Relaxed point defects in FeV3N4 (P-6m2)

Each is one defect in a periodic cell, named by the atoms that it adds and removes. Nearby atoms may have rearranged, and its site needn't be the most stable one. Unless it was free, the lattice is the bulk crystal's, which may come from another functional.

One N vacancy (Fe18N71V54), relaxed in r2SCAN:
143
Lattice="-8.22 0 0 4.11 -7.1188 0 0 0 20.8339" pbc="T T T"
N -0.054 -6.313 0
N 2.794 -6.313 0
N -4.096 -4.009 0
N -1.384 -4.009 0
N 1.37 -3.955 0
N -2.74 -1.582 0
N -5.52 -1.542 0
N 0.04 -1.542 0
Fe 1.37 -7.111 1.25
Fe 0.019 -4.735 1.249
Fe 2.721 -4.735 1.249
Fe -4.117 -2.377 1.25
Fe -1.363 -2.377 1.25
Fe 1.37 -2.395 1.249
Fe -2.74 -4.742 1.259
Fe -5.476 -0.002 1.259
Fe -0.004 -0.002 1.259
N -4.112 -5.536 2.594
N -1.368 -5.536 2.594
N 1.37 -5.526 2.597
N -5.489 -3.169 2.597
N -2.74 -3.156 2.619
N 0.009 -3.169 2.597
N -6.85 -0.793 2.594
N -4.103 -0.795 2.619
N -1.377 -0.795 2.619
V -5.477 -4.748 3.826
V -2.74 -4.747 3.824
V -0.003 -4.748 3.826
V -6.85 -2.369 3.826
V -4.109 -2.373 3.827
V -1.371 -2.373 3.827
V -8.219 0 3.824
V -5.481 0 3.824
V -2.74 -0.001 3.827
N -4.11 -5.537 5.169
N -1.37 -5.537 5.169
N 1.37 -5.536 5.168
N -5.481 -3.164 5.168
N -2.74 -3.165 5.175
N 0.001 -3.164 5.168
N -6.85 -0.791 5.169
N -4.111 -0.79 5.175
N -1.369 -0.79 5.175
V -2.74 -4.746 6.469
V 0 -4.746 6.469
V 2.74 -4.746 6.469
V -4.11 -2.373 6.47
V -1.37 -2.373 6.47
V 1.37 -2.373 6.469
V -5.48 0 6.469
V -2.74 0 6.47
V 0 0 6.469
N -4.11 -5.537 7.789
N -1.37 -5.537 7.789
N 1.37 -5.537 7.789
N -5.48 -3.164 7.789
N -2.74 -3.164 7.79
N 0 -3.164 7.789
N -6.85 -0.791 7.789
N -4.11 -0.791 7.79
N -1.37 -0.791 7.79
V -2.74 -4.746 9.101
V 0 -4.746 9.101
V 2.74 -4.746 9.101
V -4.11 -2.373 9.102
V -1.37 -2.373 9.102
V 1.37 -2.373 9.101
V -5.48 0 9.101
V -2.74 0 9.102
V 0 0 9.101
N -4.11 -5.537 10.417
N -1.37 -5.537 10.417
N 1.37 -5.537 10.417
N -5.48 -3.164 10.417
N -2.74 -3.164 10.417
N 0 -3.164 10.417
N -6.85 -0.791 10.417
N -4.11 -0.791 10.417
N -1.37 -0.791 10.417
V -2.74 -4.746 11.733
V 0 -4.746 11.733
V 2.74 -4.746 11.733
V -4.11 -2.373 11.732
V -1.37 -2.373 11.732
V 1.37 -2.373 11.733
V -5.48 0 11.733
V -2.74 0 11.732
V 0 0 11.733
N -4.11 -5.537 13.045
N -1.37 -5.537 13.045
N 1.37 -5.537 13.045
N -5.48 -3.164 13.045
N -2.74 -3.164 13.044
N 0 -3.164 13.045
N -6.85 -0.791 13.045
N -4.11 -0.791 13.044
N -1.37 -0.791 13.044
V -2.74 -4.746 14.365
V 0 -4.746 14.365
V 2.74 -4.746 14.365
V -4.11 -2.373 14.363
V -1.37 -2.373 14.363
V 1.37 -2.373 14.365
V -5.48 0 14.365
V -2.74 0 14.363
V 0 0 14.365
N -4.11 -5.537 15.665
N -1.37 -5.537 15.665
N 1.37 -5.536 15.666
N -5.481 -3.164 15.666
N -2.74 -3.165 15.659
N 0.001 -3.164 15.666
N -6.85 -0.791 15.665
N -4.111 -0.79 15.659
N -1.369 -0.79 15.659
V -5.477 -4.748 17.008
V -2.74 -4.747 17.01
V -0.003 -4.748 17.008
V -6.85 -2.369 17.008
V -4.109 -2.373 17.007
V -1.371 -2.373 17.007
V -8.219 0 17.01
V -5.481 0 17.01
V -2.74 -0.001 17.007
N -4.112 -5.536 18.24
N -1.368 -5.536 18.24
N 1.37 -5.526 18.236
N -5.489 -3.169 18.236
N -2.74 -3.156 18.215
N 0.009 -3.169 18.236
N -6.85 -0.793 18.24
N -4.103 -0.795 18.215
N -1.377 -0.795 18.215
Fe 1.37 -7.11 19.584
Fe -2.74 -4.741 19.575
Fe 0.019 -4.735 19.585
Fe 2.721 -4.735 19.585
Fe -4.117 -2.377 19.584
Fe -1.363 -2.377 19.584
Fe 1.37 -2.395 19.585
Fe -5.476 -0.002 19.575
Fe -0.004 -0.002 19.575
